Relaxed structures from a DFT study of F on Se's site in free-standing monolayer 1T-HfSe2

They can include metastable forms and reference structures, such as a clean host or a free molecule. Learned potentials proposed many of the starting structures, and made any amorphous part.

A slab (FHf36Se71, charge +2, net moment 1 μB), relaxed in r2SCAN+rVV10:
108
Lattice="22.5286 0 0 -11.2643 19.5103 0 0 0 19" pbc="T T F"
Se 1.916 1.058 7.822
Se 20.607 1.059 7.821
Se -0.004 4.38 7.822
Se 3.778 4.349 7.917
Se 18.744 4.35 7.913
Se 11.262 17.314 7.918
Se 5.662 1.095 7.972
Se 9.392 1.09 8.033
Se 13.13 1.09 8.032
Se 16.86 1.095 7.97
Se 7.511 4.341 8.026
Se 11.261 4.341 8.047
Se 15.012 4.342 8.024
Se -1.906 7.61 7.97
Se 1.901 7.608 7.972
Se 5.637 7.585 8.026
Se 16.885 7.587 8.024
Se -3.767 10.842 8.032
Se -0.003 10.848 8.017
Se 3.762 10.841 8.032
Se 7.513 10.834 8.046
Se 15.011 10.835 8.046
Se -5.637 14.08 8.032
Se -1.881 14.09 8.037
Se 1.875 14.09 8.037
Se 5.631 14.079 8.032
Se 9.389 14.083 8.025
Se 13.135 14.083 8.026
Se -7.505 17.307 7.972
Se -3.75 17.337 8.018
Se -0.003 17.342 8.037
Se 3.744 17.337 8.017
Se 7.501 17.307 7.971
Se 9.387 7.588 8.057
Se 13.135 7.588 8.057
Se 11.262 10.834 8.057
Hf 1.909 3.268 9.314
Hf 20.612 3.27 9.312
Hf 11.262 19.476 9.319
Hf 3.747 0.002 9.457
Hf 18.776 0.002 9.454
Hf -0.003 6.496 9.456
Hf 5.644 3.241 9.556
Hf 9.389 3.25 9.598
Hf 13.136 3.25 9.597
Hf 16.88 3.241 9.553
Hf -3.755 6.52 9.553
Hf 3.751 6.519 9.556
Hf 7.505 6.502 9.605
Hf 11.262 6.505 9.62
Hf 15.019 6.502 9.603
Hf -5.635 9.759 9.596
Hf -1.874 9.756 9.568
Hf 1.868 9.756 9.568
Hf 5.631 9.759 9.597
Hf 9.387 9.754 9.62
Hf 13.139 9.754 9.619
Hf -7.509 13.004 9.597
Hf -3.756 13.007 9.595
Hf -0.003 13.008 9.594
Hf 3.75 13.007 9.595
Hf 7.505 13.004 9.597
Hf 11.263 13.009 9.603
Hf -9.375 16.253 9.554
Hf -5.63 16.262 9.569
Hf -1.879 16.257 9.595
Hf 1.873 16.257 9.595
Hf 5.625 16.262 9.568
Hf 9.371 16.252 9.554
Hf -3.759 19.502 9.569
Hf -0.003 19.507 9.595
Hf 3.753 19.502 9.568
F -0.002 2.16 10.104
Se 3.628 2.182 11.007
Se 18.894 2.182 11.005
Se -1.833 5.305 11.005
Se 1.825 5.303 11.006
Se -9.463 18.523 11.008
Se 9.457 18.526 11.007
Se 7.47 2.165 11.134
Se 15.054 2.166 11.132
Se 5.594 5.398 11.12
Se 16.93 5.398 11.117
Se -3.738 8.64 11.131
Se -0.003 8.612 11.088
Se 3.732 8.64 11.133
Se -1.879 11.907 11.144
Se 1.874 11.907 11.144
Se -7.529 15.206 11.133
Se -3.77 15.183 11.145
Se 3.765 15.183 11.145
Se 7.524 15.207 11.132
Se 11.262 15.216 11.119
Se -1.894 18.432 11.145
Se 1.889 18.432 11.145
Se -5.685 18.454 11.09
Se 5.68 18.455 11.088
Se 11.263 2.167 11.158
Se 9.374 5.411 11.164
Se 13.151 5.411 11.163
Se 7.495 8.666 11.164
Se 11.262 8.671 11.179
Se 15.029 8.665 11.163
Se -5.635 11.922 11.157
Se 5.63 11.922 11.157
Se 9.384 11.936 11.163
Se 13.141 11.935 11.164
Se -0.002 15.174 11.154

A slab (FHf36Se71, net moment 1 μB), relaxed in r2SCAN+rVV10:
108
Lattice="22.5286 0 0 -11.2643 19.5103 0 0 0 19" pbc="T T F"
Se 20.58 1.044 7.814
Se 1.888 1.071 7.842
Se -0.006 4.353 7.844
Se 18.755 4.331 7.927
Se 3.834 4.382 7.871
Se 11.25 17.329 7.927
Se 5.66 1.098 7.967
Se 9.392 1.093 8.024
Se 13.128 1.091 8.027
Se 16.853 1.091 7.97
Se 11.265 4.346 8.035
Se 15.011 4.343 8.025
Se 7.523 4.35 8.023
Se -1.901 7.595 7.97
Se 1.903 7.607 7.968
Se 5.65 7.593 8.022
Se 16.889 7.579 8.026
Se -3.768 10.836 8.026
Se -0.006 10.841 8.001
Se 3.765 10.84 8.028
Se 7.518 10.836 8.038
Se 15.011 10.835 8.038
Se -5.642 14.081 8.025
Se -1.886 14.086 8.024
Se 1.873 14.086 8.025
Se 5.631 14.077 8.029
Se 9.388 14.082 8.026
Se 13.129 14.09 8.027
Se -7.515 17.319 7.971
Se -3.756 17.337 8
Se -0.007 17.341 8.025
Se 3.74 17.334 8.006
Se 7.493 17.302 7.972
Se 9.393 7.593 8.057
Se 13.14 7.589 8.057
Se 11.264 10.839 8.059
Hf 2 3.322 9.241
Hf 20.622 3.23 9.355
Hf 11.231 19.496 9.355
Hf 3.744 0.01 9.457
Hf 0.003 6.489 9.458
Hf 7.492 19.501 9.455
Hf 5.682 3.24 9.556
Hf 13.137 3.25 9.594
Hf 16.878 3.239 9.55
Hf 9.404 3.252 9.591
Hf -3.752 6.504 9.552
Hf 7.518 6.509 9.608
Hf 11.268 6.508 9.62
Hf 15.02 6.501 9.605
Hf 3.77 6.553 9.558
Hf -1.877 9.748 9.56
Hf 1.864 9.759 9.554
Hf 5.64 9.771 9.593
Hf 9.393 9.756 9.621
Hf 13.14 9.754 9.618
Hf 16.894 9.754 9.592
Hf -3.759 13.004 9.581
Hf -0.007 13.005 9.58
Hf 3.746 13.005 9.583
Hf 7.506 13.005 9.596
Hf 11.263 13.009 9.606
Hf 15.017 13.005 9.592
Hf 9.366 16.25 9.552
Hf -9.385 16.261 9.552
Hf -5.637 16.262 9.56
Hf -1.883 16.252 9.579
Hf 1.867 16.253 9.581
Hf 5.616 16.254 9.565
Hf -3.757 19.497 9.553
Hf -0.005 19.503 9.581
Hf 3.743 19.499 9.563
F -0.14 2.087 10.148
Se 3.634 2.2 10.984
Se 18.873 2.163 11.019
Se -1.824 5.298 11.011
Se 1.844 5.296 10.985
Se -9.464 18.533 11.011
Se 9.433 18.515 11.02
Se 7.479 2.159 11.136
Se 11.262 2.159 11.149
Se 15.048 2.159 11.135
Se 5.604 5.402 11.111
Se 16.929 5.392 11.119
Se -3.735 8.632 11.131
Se 0.001 8.608 11.08
Se 3.732 8.647 11.138
Se -5.633 11.921 11.148
Se -1.882 11.903 11.131
Se 1.869 11.904 11.131
Se -7.532 15.211 11.131
Se -3.774 15.18 11.129
Se -0.009 15.169 11.144
Se 3.755 15.176 11.135
Se 7.518 15.204 11.136
Se 11.258 15.216 11.118
Se -1.896 18.427 11.13
Se 1.879 18.425 11.135
Se 5.666 18.445 11.086
Se -5.686 18.457 11.079
Se 9.38 5.409 11.162
Se 13.153 5.408 11.161
Se 7.498 8.669 11.162
Se 11.266 8.671 11.186
Se 15.032 8.663 11.16
Se 5.624 11.924 11.153
Se 9.383 11.937 11.163
Se 13.142 11.936 11.162

A slab (FHf36Se71, net moment 1 μB), relaxed in r2SCAN+rVV10:
108
Lattice="22.5286 0 0 -11.2643 19.5103 0 0 0 19" pbc="T T F"
Se 1.915 1.06 7.82
Se 20.61 1.061 7.822
Se -0.002 4.38 7.818
Se 3.784 4.353 7.92
Se 18.746 4.352 7.921
Se 11.264 17.315 7.922
Se 5.663 1.099 7.974
Se 9.393 1.094 8.027
Se 13.135 1.094 8.031
Se 16.864 1.098 7.97
Se 7.51 4.345 8.026
Se 15.016 4.346 8.025
Se -1.907 7.606 7.969
Se 1.906 7.608 7.973
Se 5.639 7.585 8.028
Se 16.887 7.585 8.032
Se -3.769 10.84 8.026
Se -0.001 10.847 8.012
Se 3.766 10.841 8.026
Se -5.64 14.08 8.029
Se -1.88 14.091 8.03
Se 1.878 14.091 8.027
Se 5.637 14.081 8.032
Se 9.393 14.085 8.029
Se 13.134 14.086 8.034
Se -7.509 17.309 7.968
Se -3.75 17.34 8.013
Se -0.001 17.344 8.025
Se 3.748 17.34 8.014
Se 7.505 17.309 7.968
Se 11.264 4.346 8.05
Se 9.39 7.59 8.064
Se 13.138 7.59 8.062
Se 7.517 10.836 8.052
Se 11.263 10.837 8.061
Se 15.011 10.836 8.053
Hf 1.915 3.273 9.309
Hf 20.614 3.269 9.315
Hf 11.261 19.475 9.318
Hf 3.75 0.002 9.456
Hf 18.774 0.001 9.457
Hf -0.001 6.499 9.453
Hf 5.649 3.242 9.56
Hf 9.392 3.249 9.597
Hf 13.136 3.249 9.597
Hf 16.879 3.242 9.558
Hf -3.755 6.519 9.559
Hf 3.754 6.524 9.56
Hf 7.508 6.503 9.61
Hf 11.263 6.506 9.624
Hf 15.019 6.503 9.611
Hf -5.634 9.759 9.599
Hf -1.872 9.758 9.562
Hf 1.869 9.759 9.562
Hf 5.632 9.762 9.598
Hf 9.388 9.754 9.625
Hf 13.139 9.755 9.625
Hf -7.508 13.005 9.6
Hf -3.754 13.009 9.587
Hf -0.002 13.009 9.585
Hf 3.75 13.009 9.587
Hf 7.505 13.005 9.599
Hf 11.263 13.009 9.613
Hf -9.374 16.253 9.56
Hf -5.628 16.263 9.564
Hf -1.877 16.257 9.585
Hf 1.874 16.258 9.586
Hf 5.624 16.263 9.564
Hf 9.37 16.251 9.558
Hf -3.756 19.502 9.563
Hf -0.001 19.506 9.587
Hf 3.753 19.502 9.564
F -0.005 2.162 10.102
Se 3.624 2.18 11.009
Se 18.899 2.18 11.011
Se -1.828 5.302 11.005
Se 1.822 5.301 11.006
Se -9.464 18.529 11.007
Se 9.46 18.529 11.01
Se 7.471 2.161 11.131
Se 15.052 2.162 11.131
Se 5.593 5.397 11.121
Se 16.932 5.396 11.125
Se -3.735 8.64 11.131
Se -0.002 8.613 11.088
Se 3.729 8.641 11.131
Se -1.877 11.908 11.138
Se 1.872 11.908 11.135
Se -7.527 15.208 11.132
Se -3.768 15.183 11.141
Se -0.003 15.173 11.142
Se 3.764 15.183 11.143
Se 7.522 15.207 11.131
Se 11.261 15.219 11.129
Se -1.893 18.43 11.136
Se 1.889 18.431 11.14
Se -5.683 18.454 11.088
Se 5.677 18.453 11.085
Se 11.263 2.163 11.159
Se 9.375 5.408 11.168
Se 13.149 5.408 11.165
Se 7.494 8.667 11.171
Se 11.262 8.67 11.182
Se 15.031 8.666 11.172
Se -5.631 11.924 11.154
Se 5.627 11.925 11.158
Se 9.38 11.936 11.167
Se 13.143 11.936 11.171

A slab (FHf36Se71, charge +1), relaxed in HSE06:
108
Lattice="22.623 0 0 -11.3115 19.5921 0 0 0 19" pbc="T T F"
Se 1.927 1.064 7.84
Se 20.699 1.061 7.829
Se 0.005 4.399 7.831
Se 3.797 4.367 7.929
Se 18.828 4.368 7.912
Se 11.313 17.39 7.933
Se 5.684 1.102 7.985
Se 9.429 1.096 8.03
Se 13.189 1.096 8.023
Se 16.938 1.1 7.969
Se 7.539 4.361 8.032
Se 11.309 4.361 8.041
Se 15.08 4.361 8.018
Se -1.91 7.637 7.97
Se 1.914 7.637 7.976
Se 5.662 7.615 8.031
Se 16.961 7.617 8.019
Se -3.781 10.887 8.024
Se 0.001 10.891 8.009
Se 3.782 10.885 8.029
Se 7.547 10.882 8.046
Se 15.074 10.884 8.042
Se -5.662 14.143 8.032
Se 1.887 14.149 8.026
Se 5.661 14.14 8.029
Se 9.433 14.147 8.033
Se 13.189 14.149 8.035
Se -1.887 14.15 8.027
Se -7.539 17.384 7.986
Se -3.767 17.413 8.017
Se -0.001 17.416 8.027
Se 3.766 17.41 8.009
Se 7.54 17.381 7.977
Se 9.426 7.621 8.056
Se 13.193 7.622 8.051
Se 11.31 10.885 8.058
Hf 1.924 3.288 9.326
Hf 20.699 3.286 9.312
Hf 11.311 19.555 9.333
Hf 3.769 0.001 9.473
Hf 18.854 0.001 9.459
Hf 16.949 3.256 9.548
Hf -3.77 6.55 9.55
Hf 0.001 6.529 9.46
Hf 5.673 3.255 9.568
Hf 9.431 3.264 9.593
Hf 13.191 3.264 9.586
Hf 7.541 6.531 9.608
Hf 11.312 6.534 9.612
Hf 15.082 6.531 9.596
Hf 3.771 6.551 9.565
Hf -5.657 9.801 9.586
Hf -1.879 9.8 9.557
Hf 1.878 9.801 9.562
Hf 5.657 9.802 9.595
Hf 9.428 9.795 9.617
Hf 13.194 9.796 9.613
Hf -7.537 13.058 9.596
Hf -3.768 13.063 9.583
Hf 0 13.064 9.581
Hf 3.768 13.063 9.584
Hf 7.537 13.059 9.596
Hf 11.311 13.063 9.61
Hf -9.411 16.319 9.569
Hf -5.649 16.33 9.571
Hf -1.883 16.325 9.584
Hf 1.883 16.325 9.581
Hf 5.648 16.33 9.564
Hf 9.41 16.319 9.565
Hf -3.769 19.583 9.57
Hf 0 19.588 9.582
Hf 3.77 19.584 9.557
F -0.005 2.171 10.105
Se 3.647 2.193 11.02
Se 18.974 2.193 11.003
Se -1.839 5.327 11.003
Se 1.834 5.33 11.014
Se -9.501 18.604 11.021
Se 9.495 18.605 11.016
Se 7.509 2.173 11.136
Se 11.314 2.174 11.146
Se 15.117 2.174 11.122
Se 5.621 5.424 11.125
Se 17.002 5.421 11.109
Se -3.75 8.678 11.122
Se -0.002 8.654 11.084
Se 3.748 8.682 11.132
Se -5.652 11.971 11.148
Se -1.883 11.959 11.131
Se 1.882 11.961 11.133
Se -3.778 15.244 11.137
Se 0.001 15.237 11.14
Se 3.779 15.247 11.134
Se -7.554 15.269 11.137
Se 7.552 15.271 11.133
Se 11.31 15.279 11.127
Se -5.7 18.53 11.096
Se -1.894 18.507 11.137
Se 1.898 18.509 11.131
Se 5.7 18.532 11.083
Se 9.419 5.433 11.159
Se 13.208 5.433 11.152
Se 7.529 8.705 11.161
Se 11.313 8.707 11.171
Se 15.096 8.703 11.152
Se 5.652 11.975 11.151
Se 9.422 11.985 11.162
Se 13.201 11.984 11.161

A slab (FHf36Se71, net moment 1 μB), relaxed in HSE06:
108
Lattice="22.623 0 0 -11.3115 19.5921 0 0 0 19" pbc="T T F"
Se 1.927 1.064 7.834
Se 20.698 1.062 7.829
Se 0.003 4.397 7.826
Se 3.799 4.369 7.924
Se 18.826 4.369 7.916
Se 11.312 17.393 7.928
Se 5.687 1.102 7.98
Se 9.431 1.097 8.027
Se 13.19 1.097 8.026
Se 16.936 1.101 7.969
Se 7.541 4.361 8.022
Se 11.311 4.363 8.044
Se 15.08 4.362 8.016
Se -1.912 7.637 7.97
Se 1.914 7.638 7.975
Se 5.663 7.616 8.026
Se 16.961 7.617 8.024
Se -3.781 10.886 8.021
Se 0.001 10.893 8.011
Se 3.782 10.886 8.021
Se 7.548 10.882 8.044
Se 11.311 10.884 8.05
Se 15.076 10.883 8.044
Se -5.661 14.142 8.028
Se 1.886 14.149 8.025
Se 5.661 14.141 8.027
Se 9.433 14.147 8.024
Se 13.191 14.148 8.029
Se -1.886 14.15 8.029
Se -7.538 17.385 7.973
Se -3.765 17.413 8.016
Se -0.001 17.417 8.021
Se 3.765 17.412 8.011
Se 7.538 17.383 7.967
Se 9.429 7.621 8.056
Se 13.193 7.621 8.053
Hf 1.928 3.287 9.321
Hf 20.695 3.284 9.314
Hf 11.31 19.559 9.334
Hf 3.77 0 9.47
Hf 18.852 0 9.462
Hf 0.001 6.529 9.46
Hf 5.676 3.255 9.562
Hf 9.433 3.263 9.594
Hf 13.19 3.262 9.591
Hf 16.946 3.255 9.552
Hf -3.772 6.549 9.555
Hf 7.542 6.53 9.606
Hf 11.312 6.533 9.616
Hf 15.082 6.53 9.602
Hf 3.773 6.552 9.56
Hf -5.658 9.801 9.592
Hf -1.88 9.8 9.561
Hf 1.879 9.802 9.562
Hf 5.658 9.803 9.593
Hf 9.428 9.796 9.616
Hf 13.194 9.796 9.615
Hf -7.538 13.06 9.595
Hf -3.768 13.064 9.586
Hf 0 13.065 9.584
Hf 3.767 13.065 9.584
Hf 7.538 13.06 9.593
Hf 11.311 13.064 9.605
Hf -9.413 16.32 9.562
Hf -5.65 16.331 9.567
Hf -1.883 16.326 9.586
Hf 1.883 16.326 9.584
Hf 5.648 16.33 9.562
Hf 9.41 16.32 9.558
Hf -3.769 19.583 9.567
Hf 0 19.588 9.585
Hf 3.769 19.584 9.56
F -0.006 2.164 10.107
Se 3.647 2.192 11.021
Se 18.975 2.192 11.012
Se -1.839 5.326 11.005
Se 1.835 5.329 11.012
Se -9.501 18.601 11.018
Se 9.496 18.602 11.017
Se 7.507 2.171 11.134
Se 15.116 2.171 11.127
Se 5.62 5.422 11.122
Se 17.002 5.42 11.118
Se -3.751 8.677 11.127
Se -0.001 8.653 11.092
Se 3.748 8.68 11.13
Se -1.884 11.958 11.137
Se 1.882 11.959 11.135
Se -3.781 15.245 11.145
Se 0 15.236 11.143
Se 3.78 15.246 11.142
Se -7.557 15.268 11.133
Se 7.553 15.269 11.129
Se 11.309 15.279 11.129
Se -5.701 18.529 11.096
Se -1.898 18.507 11.138
Se 1.898 18.508 11.138
Se 5.699 18.53 11.086
Se 11.312 2.174 11.159
Se 9.417 5.433 11.163
Se 13.205 5.432 11.158
Se 7.528 8.704 11.167
Se 11.311 8.707 11.174
Se 15.094 8.703 11.165
Se -5.655 11.973 11.15
Se 5.653 11.974 11.153
Se 9.421 11.986 11.159
Se 13.199 11.985 11.162

A slab (FHf36Se71, charge -1), relaxed in r2SCAN+rVV10:
108
Lattice="22.5286 0 0 -11.2643 19.5103 0 0 0 19" pbc="T T F"
Se 1.914 1.072 7.817
Se 20.613 1.071 7.817
Se 0 4.394 7.815
Se 3.777 4.356 7.914
Se 18.751 4.357 7.914
Se 11.264 17.31 7.905
Se 5.662 1.104 7.963
Se 9.394 1.101 8.023
Se 13.134 1.101 8.024
Se 16.866 1.104 7.963
Se 7.512 4.351 8.023
Se 11.264 4.351 8.041
Se 15.016 4.351 8.023
Se -1.904 7.617 7.964
Se 1.904 7.617 7.964
Se 5.642 7.593 8.021
Se 16.886 7.593 8.022
Se -3.767 10.848 8.026
Se 3.766 10.848 8.026
Se 7.517 10.84 8.042
Se 15.011 10.84 8.042
Se 0 10.854 8.007
Se -5.637 14.086 8.024
Se -1.879 14.097 8.024
Se 1.878 14.097 8.024
Se 5.636 14.086 8.023
Se 9.393 14.089 8.022
Se 13.135 14.089 8.022
Se -7.506 17.316 7.965
Se -3.748 17.346 8.005
Se 3.747 17.346 8.005
Se 7.505 17.316 7.965
Se 0 17.352 8.025
Se 9.39 7.595 8.057
Se 13.138 7.596 8.057
Se 11.264 10.841 8.059
Hf 1.903 3.279 9.318
Hf 20.625 3.279 9.319
Hf 11.264 19.461 9.297
Hf 3.752 0.009 9.452
Hf 18.777 0.009 9.453
Hf -3.754 6.529 9.55
Hf 0 6.511 9.453
Hf 3.753 6.529 9.55
Hf 7.509 0.002 9.559
Hf 11.264 0.005 9.584
Hf 15.019 0.002 9.559
Hf 5.645 3.251 9.551
Hf 9.391 3.258 9.594
Hf 13.137 3.259 9.594
Hf 16.884 3.251 9.551
Hf 7.508 6.51 9.606
Hf 11.264 6.513 9.621
Hf 15.02 6.51 9.606
Hf -5.633 9.767 9.596
Hf -1.872 9.767 9.561
Hf 1.871 9.767 9.561
Hf 5.633 9.767 9.595
Hf 9.389 9.761 9.621
Hf 13.139 9.761 9.622
Hf -7.505 13.008 9.594
Hf -3.752 13.016 9.585
Hf 0 13.017 9.584
Hf 3.752 13.016 9.584
Hf 7.505 13.008 9.594
Hf 11.264 13.014 9.607
Hf -9.367 16.252 9.553
Hf -5.625 16.27 9.558
Hf -1.875 16.266 9.583
Hf 1.875 16.265 9.583
Hf 5.625 16.27 9.557
Hf 9.367 16.251 9.553
F 0 2.201 10.108
Se 3.629 2.188 11.005
Se 18.9 2.188 11.005
Se -1.826 5.315 11.007
Se 1.826 5.316 11.007
Se -9.464 18.536 11
Se 9.464 18.537 11
Se 7.471 2.173 11.131
Se 15.057 2.172 11.131
Se 5.594 5.406 11.12
Se 16.934 5.406 11.12
Se -3.733 8.649 11.132
Se 0 8.626 11.084
Se 3.733 8.649 11.132
Se -1.875 11.918 11.139
Se 1.876 11.918 11.138
Se -7.523 15.218 11.132
Se -3.766 15.193 11.136
Se 0 15.185 11.145
Se 3.766 15.193 11.136
Se 7.523 15.218 11.131
Se 11.264 15.225 11.118
Se -1.891 18.441 11.137
Se 1.891 18.441 11.137
Se -5.681 18.463 11.084
Se 5.681 18.462 11.084
Se 11.264 2.173 11.153
Se 9.376 5.418 11.166
Se 13.153 5.418 11.166
Se 7.495 8.675 11.165
Se 11.264 8.679 11.185
Se 15.033 8.675 11.165
Se -5.629 11.933 11.156
Se 5.629 11.933 11.156
Se 9.383 11.945 11.166
Se 13.145 11.945 11.167

A slab (FHf36Se71, charge -2, net moment 1 μB), relaxed in r2SCAN+rVV10:
108
Lattice="22.5286 0 0 -11.2643 19.5103 0 0 0 19" pbc="T T F"
Se 1.913 1.062 7.819
Se 20.609 1.061 7.817
Se -0.002 4.378 7.82
Se 3.779 4.35 7.914
Se 18.745 4.349 7.913
Se 11.261 17.314 7.912
Se 5.66 1.095 7.966
Se 9.391 1.092 8.023
Se 13.131 1.092 8.022
Se 16.861 1.095 7.962
Se 7.51 4.343 8.02
Se 11.261 4.343 8.038
Se 15.013 4.343 8.018
Se -1.905 7.607 7.966
Se 1.9 7.607 7.966
Se 5.638 7.585 8.02
Se 16.886 7.584 8.02
Se -3.768 10.839 8.024
Se -0.003 10.845 8.007
Se 3.763 10.839 8.023
Se 7.514 10.834 8.038
Se 15.01 10.834 8.038
Se -5.639 14.08 8.023
Se -1.882 14.089 8.024
Se 1.875 14.089 8.023
Se 5.633 14.079 8.021
Se 9.39 14.083 8.017
Se 13.133 14.085 8.019
Se -7.507 17.31 7.965
Se -3.751 17.338 8.007
Se -0.004 17.343 8.023
Se 3.744 17.337 8.005
Se 7.5 17.309 7.962
Se 9.387 7.588 8.052
Se 13.137 7.588 8.052
Se 11.262 10.836 8.051
Hf 1.911 3.271 9.317
Hf 20.612 3.269 9.317
Hf 11.26 19.471 9.317
Hf 3.75 0.001 9.459
Hf 18.77 -0.001 9.456
Hf -0.003 6.499 9.46
Hf 9.367 16.248 9.549
Hf 5.648 3.242 9.553
Hf 16.876 3.242 9.551
Hf 9.391 3.25 9.595
Hf 13.133 3.25 9.593
Hf -3.758 6.521 9.553
Hf 3.753 6.522 9.553
Hf 7.506 6.503 9.605
Hf 11.262 6.506 9.618
Hf 15.017 6.502 9.604
Hf -1.875 9.757 9.562
Hf 1.869 9.757 9.562
Hf 5.632 9.76 9.594
Hf 9.387 9.754 9.617
Hf 13.136 9.753 9.617
Hf 16.891 9.759 9.594
Hf -3.755 13.008 9.586
Hf -0.003 13.008 9.585
Hf 3.749 13.008 9.584
Hf 7.503 13.002 9.592
Hf 11.261 13.008 9.603
Hf 15.019 13.002 9.593
Hf -9.374 16.249 9.552
Hf -5.63 16.261 9.562
Hf -1.879 16.257 9.585
Hf 1.872 16.256 9.584
Hf 5.623 16.26 9.559
Hf -3.758 19.503 9.562
Hf -0.003 19.506 9.585
Hf 3.751 19.503 9.56
F -0.004 2.165 10.113
Se 3.628 2.181 11.011
Se 18.894 2.179 11.009
Se -1.831 5.303 11.011
Se 1.825 5.304 11.011
Se -9.465 18.526 11.011
Se 9.456 18.526 11.008
Se 7.471 2.164 11.135
Se 15.052 2.163 11.133
Se 5.595 5.399 11.124
Se 16.928 5.397 11.122
Se -3.737 8.64 11.134
Se -0.003 8.616 11.09
Se 3.731 8.641 11.135
Se -1.879 11.908 11.142
Se 1.873 11.908 11.141
Se -7.529 15.207 11.134
Se -3.769 15.183 11.142
Se -0.003 15.174 11.148
Se 3.763 15.183 11.14
Se 7.522 15.207 11.132
Se 11.26 15.216 11.121
Se -1.894 18.431 11.142
Se 1.888 18.431 11.141
Se -5.682 18.453 11.091
Se 5.675 18.452 11.088
Se 11.262 2.164 11.158
Se 9.375 5.41 11.167
Se 13.149 5.41 11.166
Se 7.495 8.667 11.166
Se 11.262 8.671 11.183
Se 15.028 8.666 11.166
Se -5.633 11.924 11.157
Se 5.627 11.925 11.157
Se 9.381 11.937 11.165
Se 13.141 11.936 11.165

A slab (FHf36Se71, charge +1), relaxed in HSE06:
108
Lattice="22.623 0 0 -11.3115 19.5921 0 0 0 19" pbc="T T F"
Se 20.647 1.037 7.818
Se 3.931 4.447 7.826
Se 1.86 1.095 7.888
Se -0.007 4.329 7.89
Se 11.286 17.412 7.948
Se 5.685 1.107 7.966
Se 9.432 1.1 8.019
Se 13.18 1.096 8.019
Se 16.913 1.093 7.964
Se 18.837 4.334 7.951
Se 7.579 4.379 8.015
Se 11.32 4.369 8.04
Se 15.071 4.362 8.023
Se -1.904 7.611 7.977
Se 1.916 7.635 7.967
Se 5.696 7.639 8.015
Se 16.967 7.606 8.032
Se -3.782 10.876 8.028
Se -0.011 10.881 8.003
Se 3.783 10.884 8.019
Se 7.558 10.883 8.039
Se 15.079 10.882 8.049
Se -5.668 14.144 8.027
Se -1.898 14.143 8.021
Se 1.874 14.141 8.016
Se 5.653 14.132 8.018
Se 9.428 14.136 8.021
Se 13.186 14.155 8.03
Se -7.557 17.403 7.976
Se -3.778 17.407 8.003
Se -0.014 17.41 8.017
Se 3.748 17.403 8.001
Se 7.517 17.367 7.963
Se 9.448 7.631 8.057
Se 13.202 7.624 8.06
Se 11.319 10.886 8.059
Hf 2.115 3.399 9.178
Hf 20.697 3.207 9.411
Hf 7.501 19.569 9.448
Hf 11.24 19.587 9.407
Hf 3.752 0.02 9.464
Hf 16.946 3.251 9.548
Hf 0.008 6.505 9.466
Hf 1.868 9.802 9.545
Hf 9.403 16.317 9.545
Hf -3.773 19.574 9.544
Hf 5.749 3.261 9.552
Hf 9.463 3.266 9.588
Hf 13.2 3.26 9.593
Hf 7.568 6.547 9.609
Hf 11.326 6.54 9.623
Hf 15.088 6.529 9.608
Hf 18.857 6.516 9.56
Hf 3.813 6.615 9.553
Hf -5.653 9.792 9.596
Hf -1.885 9.781 9.565
Hf 5.675 9.828 9.588
Hf 9.441 9.804 9.622
Hf 13.204 9.8 9.622
Hf -7.543 13.066 9.596
Hf -3.778 13.057 9.585
Hf -0.012 13.057 9.577
Hf 3.757 13.06 9.572
Hf 7.538 13.067 9.591
Hf 11.312 13.068 9.606
Hf -5.668 16.335 9.564
Hf -1.895 16.318 9.577
Hf 1.87 16.318 9.571
Hf 5.632 16.317 9.555
Hf 13.187 16.339 9.557
Hf -0.008 19.581 9.573
Hf 3.75 19.576 9.556
F -0.319 1.993 10.246
Se 3.671 2.243 10.965
Se 18.91 2.152 11.04
Se -1.828 5.322 11.029
Se 1.893 5.323 10.966
Se -9.502 18.613 11.026
Se 9.435 18.565 11.038
Se 7.526 2.169 11.128
Se 11.312 2.166 11.149
Se 15.102 2.162 11.127
Se 5.644 5.435 11.105
Se 16.999 5.409 11.124
Se 0.008 8.642 11.081
Se -3.749 8.666 11.13
Se 3.756 8.699 11.128
Se -1.889 11.95 11.13
Se 1.876 11.954 11.125
Se 5.647 11.979 11.148
Se -3.793 15.247 11.13
Se -0.013 15.231 11.134
Se 3.763 15.237 11.128
Se -7.567 15.279 11.128
Se 7.538 15.263 11.125
Se 11.299 15.282 11.122
Se -5.709 18.544 11.08
Se -1.907 18.505 11.126
Se 1.88 18.497 11.129
Se 5.672 18.512 11.083
Se 9.431 5.434 11.163
Se 13.211 5.429 11.164
Se 7.536 8.716 11.163
Se 11.318 8.712 11.182
Se 15.098 8.701 11.166
Se -5.658 11.972 11.151
Se 9.422 11.993 11.163
Se 13.199 11.991 11.165
